Relaxed point defects in InGeF7 (P-1)

Each is one defect in a periodic cell, named by the atoms that it adds and removes. Nearby atoms may have rearranged, and its site needn't be the most stable one. Unless it was free, the lattice is the bulk crystal's, which may come from another functional.

F in place of one In atom (F113Ge16In15, charge -3, atomic moments summing to 0.9 μB), loosely relaxed in r2SCAN:
144
Lattice="0.0226 -11.0379 0.0021 10.4888 5.5194 -0.001 -0.0688 -1.8242 15.0506" pbc="T T T"
F 4.227 -4.073 0.048
F 9.369 -4.045 0.119
F 4.003 1.441 0.097
F 9.152 1.409 0.088
F 2.886 -7.905 1.531
F 2.696 -5.472 1.461
F 7.802 -5.497 1.524
F 2.67 -2.799 1.549
F 2.816 -0.299 1.522
F 5.215 -5.77 1.589
F 0.185 -5.518 1.559
F 5.171 -2.401 1.648
F 8.129 -0.334 1.603
F 0.102 -0.211 1.628
F 5.586 0.093 1.557
F 8.028 3.056 1.633
F 0.203 -8.098 1.727
Ge 6.624 -6.862 1.688
Ge 1.47 -6.777 1.665
F 0.159 -2.806 1.726
F 7.79 -2.79 1.702
Ge 1.427 -1.481 1.726
Ge 6.639 -1.374 1.704
F 5.552 -8.338 1.783
In 9.36 -4.112 2.435
In 3.896 1.405 2.365
In 9.135 1.402 2.406
In 4.059 -4.1 2.577
F 1.987 -9.499 3.104
F 6.138 -3.925 3.341
F 1.532 -6.775 3.441
F 6.652 -6.821 3.469
F 1.501 -1.453 3.45
F 6.663 -1.29 3.486
F 7.315 1.238 3.498
F 2.115 -4.258 3.608
F 0.366 -10.065 3.941
F 4.148 -8.083 4.04
F 8.382 -4.941 4.023
F 9.218 -2.446 4.003
F 4.712 0.406 3.96
F 10.007 0.412 3.975
F 9.251 2.953 4.043
F 4.439 -5.423 4.12
F 4.021 -2.494 4.071
In 6.434 -5.109 5.033
In 1.23 -5.152 5.225
In 6.44 0.363 5.184
F 8.187 -0.783 5.582
F 2.848 -6.433 5.717
F 2.915 -0.874 5.685
Ge 3.907 -7.929 5.837
F 7.903 -6.602 5.759
F 7.458 -3.221 5.784
Ge 9.077 -2.383 5.813
F 2.533 -8.969 5.857
F 0.125 -6.884 5.876
F 5.356 -6.833 5.941
Ge 3.846 -2.31 5.868
F 0.001 -1.258 5.86
F 5.423 -1.331 5.939
F 7.781 1.959 5.925
Ge 9.163 3.162 5.854
F 2.429 -3.449 6.006
F 4.918 -3.775 6.089
F 5.093 1.744 6.144
F 10.268 1.709 6.143
F 9.911 -3.846 6.208
F 6.705 -5.18 7.39
F 1.532 -10.807 7.503
F 1.463 -5.324 7.483
F 6.768 0.194 7.485
F 8.882 -2.003 7.624
F 3.799 -7.677 7.67
F 3.774 -2.134 7.705
F 8.986 3.301 7.691
F 5.646 -9.051 8.91
F 0.354 -9.006 8.91
F 0.364 -3.536 8.944
F 5.579 -3.507 8.919
F 8.143 -4.032 9.101
Ge 1.374 -10.521 9.181
F 2.938 -9.569 9.23
F 5.068 -5.979 9.168
Ge 1.358 -5.022 9.236
Ge 6.605 -4.988 9.151
F 2.894 -4.077 9.176
F 5.055 -0.458 9.216
F 10.291 -0.459 9.219
Ge 6.608 0.498 9.23
F 8.157 1.427 9.212
F 10.286 -5.967 9.251
F 7.533 -6.535 9.419
F 2.276 -6.574 9.503
F 2.245 -1.055 9.58
F 7.5 -1.057 9.564
In 9.283 -2.257 9.744
In 4.046 -7.765 9.787
In 4.005 -2.224 9.816
In 9.272 3.3 9.799
F 6.496 -4.804 10.938
F 1.207 -10.279 10.971
F 1.218 -4.838 11.023
F 6.429 0.725 11.012
F 0.412 -7.779 11.123
F 5.701 -7.789 11.083
F 5.651 -2.309 11.126
F 0.395 -2.347 11.155
F 8.309 -2.947 11.434
F 3.07 -8.431 11.483
F 3.033 -2.97 11.477
F 8.259 2.604 11.453
F 3.831 -5.966 11.583
F 9.074 -5.999 11.614
F 3.822 -0.481 11.592
F 9.071 -0.426 11.587
In 1.348 -8.719 12.7
In 6.587 -8.726 12.71
In 6.611 -3.226 12.7
In 1.339 -3.25 12.752
F 5.41 -4.904 13.204
F 0.147 -10.43 13.269
F 0.109 -4.929 13.335
F 5.337 0.614 13.29
F 2.855 -10.036 13.425
F 4.877 -7.544 13.414
Ge 3.924 -5.993 13.362
Ge 9.164 -5.999 13.392
F 8.142 -4.497 13.445
F 7.528 -1.403 13.395
Ge 3.874 -0.487 13.368
Ge 9.104 -0.47 13.359
F 8.103 1.052 13.432
F 7.609 -6.958 13.516
F 2.356 -6.934 13.476
F 2.894 -4.494 13.473
F 4.867 -1.994 13.489
F 10.077 -1.99 13.471
F 2.324 -1.453 13.474
F 10.111 3.519 13.503
F 1.264 -8.767 14.908
F 6.488 -8.829 14.936
F 6.586 -3.28 14.936
F 1.244 -3.32 14.961

Ge in place of one F atom (F111Ge17In16, charge +1), loosely relaxed in r2SCAN:
144
Lattice="0.0226 -11.0379 0.0021 10.4888 5.5194 -0.001 -0.0688 -1.8242 15.0506" pbc="T T T"
F 4.004 -4.131 0.109
F 9.282 -4.046 0.132
F 9.268 1.383 0.09
F 3.977 1.457 0.14
F 7.653 2.701 1.544
F 0.359 -10.899 1.622
F 2.382 -8.33 1.604
F 2.896 -5.899 1.641
F 8.154 -5.878 1.566
F 5.611 -5.367 1.601
F 2.407 -2.818 1.609
F 7.633 -2.816 1.574
F 2.869 -0.361 1.63
F 8.116 -0.37 1.592
F 5.575 0.154 1.611
Ge 6.619 -6.86 1.693
F 0.36 -5.343 1.658
F 5.127 -2.463 1.747
Ge 1.341 -1.352 1.74
Ge 6.573 -1.346 1.702
F 5.167 -7.972 1.758
Ge 1.345 -6.848 1.758
F 10.38 -2.429 1.786
F 10.39 3.044 1.777
In 3.892 -4.121 2.372
In 9.133 -4.102 2.364
In 3.874 1.424 2.372
In 9.104 1.393 2.365
F 1.395 -6.885 3.537
F 6.704 -6.884 3.465
F 1.397 -1.354 3.52
F 6.627 -1.363 3.479
F 2.153 -9.838 3.61
F 2.145 -4.361 3.595
F 7.406 -4.36 3.561
F 7.345 1.177 3.569
F 4.789 -5.063 3.956
F 10.002 -5.051 3.972
F 4.706 0.45 3.984
F 9.978 0.458 3.983
F 9.254 2.968 4.047
F 4.042 -8.039 4.062
F 3.997 -2.548 4.066
F 9.244 -2.504 4.066
In 1.189 -10.644 5.207
In 1.177 -5.145 5.224
In 6.462 -5.114 5.212
In 6.386 0.398 5.215
F 2.966 -6.272 5.547
F 8.184 -6.354 5.582
F 2.895 -0.849 5.646
F 8.132 -0.772 5.556
Ge 3.907 -7.809 5.839
F 5.478 -6.873 5.815
Ge 3.859 -2.383 5.842
Ge 9.054 -2.318 5.84
Ge 9.101 3.145 5.817
F 0.09 -6.843 5.941
F 7.543 -3.313 5.883
F 0.124 -1.363 5.89
F 5.374 -1.376 5.865
F 7.607 2.134 5.929
F 2.393 -8.776 5.967
F 2.355 -3.378 5.956
F 4.906 -3.839 6.16
F 10.077 -3.777 6.154
F 10.157 1.705 6.168
F 4.896 1.753 6.175
F 1.388 -10.662 7.34
F 6.785 -5.278 7.444
F 6.59 0.181 7.437
F 1.464 -5.338 7.458
F 3.859 -7.351 7.582
F 3.756 -2.135 7.634
F 8.762 -2.008 7.604
F 8.92 3.411 7.602
F 0.415 -8.372 8.5
F 3.119 -9.268 8.786
F 5.651 -8.99 8.902
F 0.344 -3.563 8.893
F 5.717 -3.48 8.883
Ge 1.394 -9.833 8.964
F 2.916 -4.15 9.144
F 8.267 -4.113 9.149
F 8.09 1.304 9.076
F 5.076 -5.888 9.217
Ge 1.341 -5.045 9.223
Ge 6.673 -4.998 9.213
F 4.903 -0.447 9.235
F 10.244 -0.442 9.249
Ge 6.463 0.472 9.206
F 10.273 -6.315 9.425
F 2.222 -6.616 9.506
F 7.49 -6.595 9.488
F 2.247 -1.313 9.507
F 7.36 -1.082 9.505
In 9.092 3.047 9.701
In 4.073 -7.647 9.827
In 4.036 -2.376 9.768
In 9.173 -2.181 9.787
Ge 1.123 -11.583 10.843
F 1.225 -4.865 11.002
F 6.503 -4.793 10.983
F 6.384 0.72 10.981
F 0.218 -8.509 11.06
F 5.646 -7.806 11.147
F 0.295 -2.503 11.153
F 5.541 -2.34 11.158
F 2.823 -8.55 11.307
F 8.125 -2.849 11.417
F 8.194 2.548 11.447
F 2.904 -2.897 11.464
F 3.806 -5.999 11.587
F 9.119 -5.938 11.632
F 9.094 -0.458 11.571
F 3.704 -0.39 11.633
In 6.553 -8.731 12.758
In 1.321 -8.646 12.848
In 1.33 -3.267 12.836
In 6.534 -3.198 12.757
F 0.132 -10.389 13.317
F 5.406 -4.974 13.293
F 0.1 -4.926 13.314
F 5.324 0.612 13.314
F 2.275 -6.855 13.42
Ge 3.899 -5.989 13.377
Ge 9.114 -5.953 13.41
F 10.072 -1.974 13.37
Ge 9.08 -0.455 13.361
Ge 3.835 -0.444 13.41
F 2.848 -9.952 13.5
F 4.765 -7.566 13.454
F 7.569 -6.92 13.462
F 2.947 -4.444 13.481
F 8.117 -4.436 13.465
F 4.794 -1.966 13.486
F 2.276 -1.406 13.517
F 7.524 -1.385 13.453
F 8.099 1.06 13.46
F 10.096 3.577 13.48
F 6.452 -8.742 14.941
F 6.423 -3.228 14.948
F 1.187 -8.685 14.999
F 1.198 -3.265 14.983

Ge in place of one F atom (F111Ge17In16, charge +3), loosely relaxed in r2SCAN:
144
Lattice="0.0226 -11.0379 0.0021 10.4888 5.5194 -0.001 -0.0688 -1.8242 15.0506" pbc="T T T"
F 4.033 -4.103 0.1
F 9.278 -4.139 0.089
F 3.96 1.429 0.077
F 9.293 1.443 0.085
F 8.101 -5.845 1.55
F 2.362 -2.821 1.544
F 7.629 -2.782 1.489
F 8.106 -0.348 1.536
F 7.662 2.768 1.508
F 2.381 -8.335 1.611
F 2.891 -5.899 1.629
F 0.378 -5.328 1.646
Ge 1.339 -1.329 1.648
F 2.896 -0.389 1.623
F 5.582 0.17 1.623
F 0.42 -10.831 1.686
Ge 1.342 -6.855 1.731
Ge 6.589 -6.844 1.687
F 5.57 -5.357 1.654
Ge 6.577 -1.327 1.651
F 5.163 -7.977 1.807
F 5.14 -2.435 1.846
F 10.362 -2.419 1.791
F 10.356 3.133 1.762
In 3.868 -4.12 2.32
In 9.079 -4.086 2.271
In 3.889 1.413 2.293
In 9.156 1.427 2.264
F 7.401 1.311 3.431
F 1.4 -6.838 3.52
F 6.681 -6.817 3.482
F 7.323 -4.214 3.519
F 1.403 -1.372 3.473
F 6.726 -1.313 3.467
F 2.194 -9.808 3.589
F 2.128 -4.291 3.594
F 9.751 -5.172 3.902
F 4.707 -4.952 4.018
F 9.88 0.45 3.971
F 4.79 0.565 3.976
F 3.985 -7.977 4.091
F 9.356 -2.589 4.112
F 3.931 -2.38 4.071
F 9.349 3.01 4.121
In 1.05 -10.806 4.891
In 6.63 0.295 4.979
In 6.485 -5.132 5.136
In 1.127 -5.145 5.157
F 8.113 -6.432 5.634
F 2.843 -6.348 5.704
F 8.154 -0.961 5.731
Ge 3.88 -7.791 5.842
Ge 3.836 -2.38 5.826
F 2.729 -0.813 5.768
F 0.203 -6.908 5.905
F 5.362 -6.771 5.919
Ge 9.239 -2.462 5.886
F 5.203 -1.084 5.89
F 7.696 1.985 5.909
Ge 9.113 3.132 5.881
F 2.618 -9.097 6.042
F 7.804 -3.525 5.965
F 2.414 -3.421 5.978
F 0.103 -1.26 6.04
F 10.409 -3.895 6.116
F 5.086 -3.622 6.104
F 5.09 1.82 6.107
F 10.243 1.751 6.173
F 1.38 -5.249 7.417
F 6.697 -5.227 7.407
Ge 4.137 0.48 7.397
F 6.447 0.263 7.489
F 3.772 -2.037 7.615
F 8.885 3.383 7.645
F 3.808 -7.714 7.668
F 9.149 -2.226 7.663
F 2.605 -9.638 8.93
F 0.175 -3.535 8.891
F 5.509 -3.496 8.874
F 0.208 -9.252 9.005
F 5.317 -9.24 8.986
F 10.398 -6.116 8.981
F 5.022 -5.932 9.101
F 2.755 -3.957 9.092
F 8.078 -3.973 9.137
F 7.973 1.538 9.087
Ge 1.241 -4.972 9.178
Ge 6.576 -4.953 9.173
F 10.224 -0.485 9.183
F 2.284 -0.988 9.313
F 5.011 -0.568 9.25
Ge 6.578 0.479 9.311
F 2.217 -6.508 9.401
F 7.506 -6.506 9.435
F 7.5 -1.056 9.359
Ge 1.235 -10.594 9.54
In 3.988 -2.345 9.923
In 9.222 -2.21 9.906
In 9.186 3.304 9.857
In 3.992 -7.515 9.962
F 6.368 -4.798 10.942
F 5.716 -7.861 11.048
F 1.125 -4.794 10.953
F 0.445 -2.224 11.031
F 0.432 -7.937 11.091
F 5.7 -2.273 11.099
F 6.439 0.625 11.05
F 1.184 -10.535 11.253
F 2.928 -8.593 11.303
F 9.039 -5.954 11.544
F 3.006 -3.061 11.522
F 8.264 -3.019 11.511
F 3.716 -0.512 11.532
F 8.244 2.501 11.468
F 3.728 -5.966 11.555
F 8.978 -0.495 11.556
In 1.241 -3.2 12.703
In 6.535 -3.203 12.74
In 1.284 -8.7 12.815
In 6.536 -8.722 12.761
F 0.017 -4.871 13.235
F 5.267 -4.875 13.236
F 5.263 0.618 13.241
F 0.001 -10.349 13.335
Ge 9.073 -5.973 13.344
Ge 3.8 -0.471 13.331
Ge 9.057 -0.458 13.349
F 2.824 -9.988 13.432
F 4.782 -7.485 13.358
F 2.292 -6.946 13.437
F 7.531 -6.945 13.431
Ge 3.823 -5.957 13.367
F 4.769 -1.983 13.413
F 10.059 -1.957 13.428
F 2.235 -1.401 13.42
F 10.027 3.549 13.377
F 2.745 -4.516 13.501
F 7.996 -4.526 13.506
F 7.527 -1.433 13.49
F 8.01 1.014 13.487
F 6.342 -8.717 14.946
F 1.139 -3.171 14.924
F 6.319 -3.228 14.929
F 1.186 -8.733 14.988

Ge in place of one F atom (F111Ge17In16, charge +5), loosely relaxed in r2SCAN:
144
Lattice="0.0226 -11.0379 0.0021 10.4888 5.5194 -0.001 -0.0688 -1.8242 15.0506" pbc="T T T"
F 3.938 -4.025 0.041
F 4.048 1.231 0.025
F 9.497 1.5 0.107
F 9.43 -4.207 0.161
F 2.517 -8.345 1.41
F 7.704 -2.791 1.506
F 8.133 -0.349 1.496
Ge 1.401 -6.945 1.627
F 2.89 -5.89 1.611
F 8.135 -5.908 1.582
F 5.6 -5.39 1.622
F 7.65 2.685 1.579
F 0.442 -10.884 1.69
Ge 6.615 -6.886 1.725
F 0.392 -5.449 1.75
F 2.338 -2.895 1.705
Ge 1.371 -1.36 1.728
Ge 6.618 -1.354 1.686
F 2.947 -0.453 1.661
F 5.654 0.172 1.66
F 5.167 -7.996 1.818
F 5.196 -2.491 1.817
F 10.458 -2.522 1.771
F 10.38 3.111 1.911
In 3.919 -4.153 2.29
In 9.132 -4.155 2.346
In 3.942 1.369 2.319
In 9.166 1.377 2.279
F 2.173 -9.717 3.429
F 1.523 -7.017 3.445
F 6.686 -6.861 3.525
F 6.751 -1.344 3.477
F 7.385 -4.326 3.55
F 1.447 -1.291 3.575
F 7.513 1.214 3.61
F 2.292 -4.311 3.816
F 9.941 -5.182 4.001
F 4.748 -5.006 3.991
F 3.978 -2.411 3.972
F 4.776 0.403 3.972
F 4.09 -8.105 4.145
F 9.377 -2.655 4.13
F 9.974 0.578 4.051
F 9.224 3.2 4.199
In 1.242 -10.573 4.978
In 1.206 -5.535 4.969
In 6.513 0.315 5.134
In 6.428 -5.187 5.157
F 8.238 -0.917 5.623
F 2.995 -0.674 5.566
F 2.944 -6.479 5.734
Ge 3.963 -2.197 5.689
F 8.227 -6.216 5.767
Ge 3.945 -8 5.918
F 0.219 -7.08 5.942
F 7.618 -3.441 5.919
Ge 9.135 -2.496 5.904
Ge 8.845 3.149 5.908
F 2.415 -9.034 5.959
F 5.418 -6.902 5.988
F 5.488 -1.354 5.971
F 7.392 2.199 5.971
F 2.224 -3.08 6.148
F 10.237 -3.992 6.214
F 4.694 -3.727 6.161
F 4.94 1.586 6.187
F 10.209 2.068 6.162
F 0.924 -1.101 6.956
F 1.283 -5.231 7.239
F 6.514 -5.04 7.411
F 6.758 0.317 7.403
F 3.563 -1.839 7.573
F 3.743 -7.8 7.714
F 9.018 -2.195 7.658
F 8.884 3.525 7.669
Ge 1.824 -2.384 7.819
F 2.45 -10.095 8.464
F 0.424 -3.298 8.537
F 2.659 -3.839 8.67
F 5.562 -8.978 8.891
F 0.152 -9.038 8.967
Ge 1.259 -5.148 9.02
F 5.347 -3.26 8.975
F 10.133 -5.948 9.115
F 4.86 -5.752 9.095
F 5.046 -0.442 9.121
F 10.153 -0.387 9.08
F 2.281 -6.553 9.245
Ge 6.396 -4.771 9.17
F 7.917 -3.833 9.167
Ge 6.588 0.614 9.154
F 8.101 1.636 9.154
F 1.938 -1.315 9.285
F 7.545 -0.923 9.333
Ge 1.065 -10.465 9.391
F 7.31 -6.344 9.433
In 4.17 -7.578 9.877
In 9.111 -2.136 10.003
In 8.892 3.478 10.018
In 4.528 -1.951 10.464
F 1.228 -4.747 10.712
F 6.191 -4.584 10.943
F 0.237 -2.421 10.941
F 6.378 0.72 10.918
F 2.901 -8.66 11.04
F 0.461 -7.801 11.035
F 1.2 -10.538 11.099
F 5.803 -7.755 11.137
F 2.908 -2.913 11.141
F 6.386 -2.027 11.227
F 3.806 -6.041 11.498
F 3.716 -0.288 11.492
F 8.938 -5.983 11.635
F 8.527 -3.264 11.622
F 8.908 -0.546 11.594
F 8.219 2.452 11.615
In 1.303 -8.679 12.715
In 1.272 -3.176 12.655
In 6.546 -8.729 12.842
In 6.746 -3.279 12.859
F 4.703 -2.001 13.004
F 0.064 -4.864 13.077
F 5.368 -4.937 13.237
F 2.868 -4.43 13.243
F 5.327 0.552 13.243
F 0.074 -10.402 13.262
F 2.309 -6.91 13.319
Ge 3.869 -5.959 13.309
F 2.254 -1.369 13.296
Ge 3.81 -0.424 13.337
F 2.878 -9.929 13.431
F 4.776 -7.519 13.42
Ge 9.141 -6.015 13.448
F 10.138 -1.933 13.407
Ge 9.122 -0.45 13.393
F 10.121 3.529 13.377
F 7.605 -6.979 13.573
F 7.653 -1.499 13.641
F 8.03 0.964 13.561
F 8.104 -4.563 13.736
F 1.184 -8.695 14.904
F 6.251 -3.2 14.944
F 6.365 -8.799 14.982
F 1.233 -3.281 14.975

Ge in place of one F atom (F111Ge17In16, charge -1), loosely relaxed in r2SCAN:
144
Lattice="0.0226 -11.0379 0.0021 10.4888 5.5194 -0.001 -0.0688 -1.8242 15.0506" pbc="T T T"
F 9.205 -4.214 0.141
F 4.16 -4.007 0.138
F 9.26 1.45 0.149
F 4.136 1.289 0.179
F 2.882 -5.904 1.535
F 0.412 -10.893 1.635
F 2.43 -8.368 1.551
F 8.153 -5.981 1.616
F 0.352 -5.384 1.636
F 2.378 -2.869 1.569
F 7.644 -2.865 1.598
F 2.92 -0.434 1.638
F 8.182 -0.425 1.619
F 7.579 2.641 1.574
Ge 1.346 -6.899 1.68
Ge 6.579 -6.895 1.714
F 5.638 -5.349 1.68
Ge 1.356 -1.375 1.707
Ge 6.624 -1.375 1.735
F 5.676 0.148 1.676
F 5.11 -7.977 1.823
F 10.399 -2.524 1.808
F 5.148 -2.437 1.817
F 10.371 3.066 1.779
In 3.901 -4.15 2.331
In 9.138 -4.179 2.335
In 3.883 1.369 2.366
In 9.124 1.387 2.361
F 1.444 -6.907 3.461
F 6.666 -6.921 3.5
F 1.413 -1.401 3.492
F 6.702 -1.398 3.516
F 2.153 -9.897 3.57
F 2.167 -4.396 3.557
F 7.413 -4.413 3.574
F 7.397 1.132 3.589
F 4.746 -5.102 3.97
F 10.004 -5.115 3.959
F 4.054 -2.572 4.042
F 4.759 0.416 3.975
F 10.008 0.435 3.965
F 4.034 -8.115 4.077
F 9.284 -2.566 4.054
F 9.254 2.952 4.066
In 1.202 -10.699 5.198
In 1.203 -5.156 5.197
In 6.431 -5.173 5.211
In 6.434 0.357 5.231
F 2.946 -6.372 5.544
F 2.975 -0.82 5.515
F 8.184 -6.362 5.591
F 8.192 -0.824 5.563
F 2.333 -3.301 5.843
Ge 3.878 -2.372 5.816
Ge 9.118 -2.379 5.824
Ge 9.097 3.13 5.849
F 2.35 -8.882 5.919
Ge 3.867 -7.91 5.852
F 0.163 -6.893 5.894
F 5.404 -6.931 5.883
F 7.602 -3.372 5.879
F 0.137 -1.399 5.879
F 5.424 -1.4 5.883
F 7.576 2.159 5.905
F 4.885 -3.848 6.141
F 10.162 -3.84 6.135
F 4.869 1.665 6.175
F 10.134 1.667 6.155
F 1.578 -10.909 7.322
F 1.63 -5.19 7.329
F 6.662 -5.286 7.386
F 6.709 0.264 7.402
F 3.695 -7.582 7.618
F 3.723 -2.095 7.583
F 8.915 -2.092 7.577
F 8.924 3.407 7.611
F 0.478 -9.077 8.724
F 5.574 -8.989 8.831
F 0.428 -3.295 8.781
F 5.57 -3.493 8.861
F 10.282 -0.193 8.922
F 10.31 -6.006 9.037
Ge 1.395 -10.564 9.086
F 2.922 -9.582 9.059
F 4.973 -5.945 9.118
Ge 1.331 -4.849 9.079
F 8.083 -4.087 9.083
F 2.927 -4.009 9.108
F 4.995 -0.419 9.136
F 8.067 1.539 9.132
Ge 6.54 -5.005 9.175
Ge 6.544 0.564 9.183
F 7.479 -6.557 9.389
F 2.293 -1.075 9.39
F 2.204 -6.475 9.456
F 7.441 -0.965 9.471
In 4.034 -7.729 9.803
In 9.221 -2.302 9.772
In 4.027 -2.215 9.816
In 9.234 3.351 9.835
F 1.191 -10.439 10.846
F 6.384 -4.812 10.936
F 1.128 -4.576 10.855
F 5.751 -7.627 11.037
F 6.282 0.816 10.95
F 5.615 -2.269 11.129
F 0.392 -2.172 11.125
F 3.396 -8.734 11.432
Ge 0.54 -7.056 11.487
F 2.991 -2.911 11.469
F 8.236 2.549 11.454
F 3.653 -6.048 11.62
F 8.976 -6.007 11.584
F 8.126 -2.9 11.556
F 3.751 -0.432 11.672
F 8.74 -0.118 11.683
In 6.478 -8.698 12.642
In 1.484 -9.086 12.702
In 1.288 -3.143 12.722
In 6.541 -3.213 12.772
F 5.296 -4.9 13.22
F 9.888 -1.749 13.247
F -0.012 -4.788 13.296
F 5.427 0.521 13.317
F 0.16 -10.758 13.363
F 4.853 -7.484 13.433
Ge 9.065 -6.082 13.378
Ge 3.831 -5.982 13.405
Ge 3.927 -0.521 13.434
Ge 8.897 -0.25 13.436
F 7.479 -6.964 13.475
F 2.788 -4.482 13.47
F 8.128 -4.531 13.503
F 4.79 -2.098 13.483
F 2.319 -1.401 13.542
F 9.937 3.374 13.463
F 7.404 -1.272 13.58
F 3.042 -10.016 13.732
F 2.393 -6.971 13.717
F 7.989 1.272 13.692
F 1.058 -8.808 14.968
F 6.299 -8.73 15.002
F 6.452 -3.266 14.986
F 1.198 -3.223 14.97

Ge in place of one F atom (F111Ge17In16, charge +2, atomic moments summing to 0.8 μB), loosely relaxed in r2SCAN:
144
Lattice="0.0226 -11.0379 0.0021 10.4888 5.5194 -0.001 -0.0688 -1.8242 15.0506" pbc="T T T"
F 4.021 -4.131 0.107
F 9.347 -4.037 0.098
F 3.946 1.448 0.123
F 9.28 1.371 0.075
F 8.14 -5.856 1.544
F 7.669 2.715 1.534
F 0.353 -10.911 1.628
F 2.386 -8.321 1.6
F 2.881 -5.888 1.621
F 5.599 -5.377 1.605
F 2.417 -2.814 1.612
F 7.645 -2.813 1.551
F 2.867 -0.359 1.64
F 8.11 -0.365 1.576
F 5.568 0.144 1.602
Ge 6.618 -6.86 1.688
F 0.351 -5.345 1.664
Ge 1.345 -1.355 1.749
Ge 6.576 -1.348 1.7
F 5.175 -7.985 1.757
Ge 1.34 -6.848 1.76
F 5.139 -2.472 1.756
F 10.379 -2.434 1.804
F 10.401 3.035 1.766
In 3.891 -4.127 2.381
In 9.125 -4.102 2.365
In 3.875 1.427 2.374
In 9.106 1.39 2.365
F 1.402 -6.876 3.541
F 6.706 -6.877 3.462
F 1.395 -1.354 3.532
F 6.644 -1.36 3.479
F 2.147 -9.824 3.604
F 2.141 -4.357 3.6
F 7.389 -4.34 3.563
F 7.344 1.183 3.56
F 4.765 -5.076 3.974
F 9.982 -5.058 3.975
F 4.704 0.448 3.985
F 9.961 0.453 3.997
F 9.27 2.976 4.034
F 4.029 -8.044 4.089
F 3.987 -2.54 4.074
F 9.255 -2.512 4.086
In 1.185 -10.658 5.183
In 1.172 -5.153 5.216
In 6.451 -5.122 5.205
In 6.395 0.384 5.2
F 8.171 -6.362 5.572
F 2.929 -6.318 5.607
F 8.131 -0.793 5.603
F 2.873 -0.847 5.679
Ge 3.853 -2.385 5.848
Ge 9.1 3.146 5.797
Ge 3.898 -7.838 5.866
F 5.441 -6.859 5.872
F 7.574 -3.337 5.914
Ge 9.073 -2.334 5.857
F 5.359 -1.369 5.877
F 0.116 -1.34 5.909
F 7.618 2.123 5.923
F 2.4 -8.851 6.009
F 0.103 -6.852 5.959
F 2.358 -3.386 5.968
F 4.913 -3.831 6.169
F 10.122 -3.791 6.169
F 4.91 1.742 6.184
F 10.17 1.725 6.171
F 1.375 -10.721 7.439
F 6.809 -5.27 7.446
F 6.555 0.183 7.443
F 1.442 -5.319 7.478
F 3.814 -7.44 7.637
F 8.823 -2.04 7.64
F 8.909 3.427 7.588
F 3.743 -2.136 7.65
F 0.46 -8.435 8.527
F 3.099 -9.353 8.894
F 5.601 -8.99 8.922
F 0.312 -3.544 8.934
F 5.738 -3.454 8.872
Ge 1.408 -9.843 8.975
F 8.061 1.308 9.058
F 5.074 -5.861 9.188
Ge 1.326 -5.035 9.232
Ge 6.68 -4.979 9.203
F 2.896 -4.135 9.159
F 8.284 -4.106 9.173
Ge 6.434 0.477 9.203
F 10.248 -0.463 9.261
F 4.876 -0.445 9.26
F 10.253 -6.272 9.362
F 2.214 -6.596 9.54
F 7.486 -6.584 9.495
F 2.234 -1.293 9.507
F 7.33 -1.082 9.497
In 9.049 3.054 9.646
In 4.056 -2.392 9.761
In 9.133 -2.156 9.825
In 4.089 -7.599 9.862
Ge 1.068 -11.593 10.741
F 0.229 -8.551 11.02
F 1.178 -4.795 11.008
F 6.497 -4.782 10.971
F 6.393 0.735 10.979
F 5.693 -7.781 11.145
F 0.419 -2.301 11.129
F 5.542 -2.334 11.169
F 2.818 -8.53 11.304
F 8.119 -2.857 11.444
F 8.273 2.541 11.433
F 2.903 -2.885 11.451
F 3.817 -5.997 11.585
F 9.201 -5.949 11.591
F 9.081 -0.459 11.56
F 3.599 -0.367 11.613
In 6.571 -8.736 12.753
In 6.527 -3.201 12.776
In 1.325 -8.62 12.856
In 1.361 -3.287 12.863
F 0.209 -10.442 13.219
F 5.442 -5.004 13.286
F 0.1 -4.926 13.299
F 10.065 -1.98 13.325
F 5.308 0.602 13.272
F 4.764 -7.586 13.437
F 7.6 -6.917 13.418
F 2.278 -6.834 13.418
Ge 3.921 -5.998 13.383
Ge 9.147 -5.963 13.388
F 8.167 -4.443 13.426
F 7.514 -1.377 13.448
Ge 9.074 -0.456 13.355
Ge 3.808 -0.427 13.397
F 10.101 3.543 13.441
F 2.852 -9.918 13.5
F 2.997 -4.433 13.47
F 4.745 -1.962 13.459
F 2.216 -1.364 13.456
F 8.106 1.065 13.45
F 6.448 -8.743 14.928
F 6.416 -3.236 14.935
F 1.149 -8.698 14.993
F 1.221 -3.258 14.983
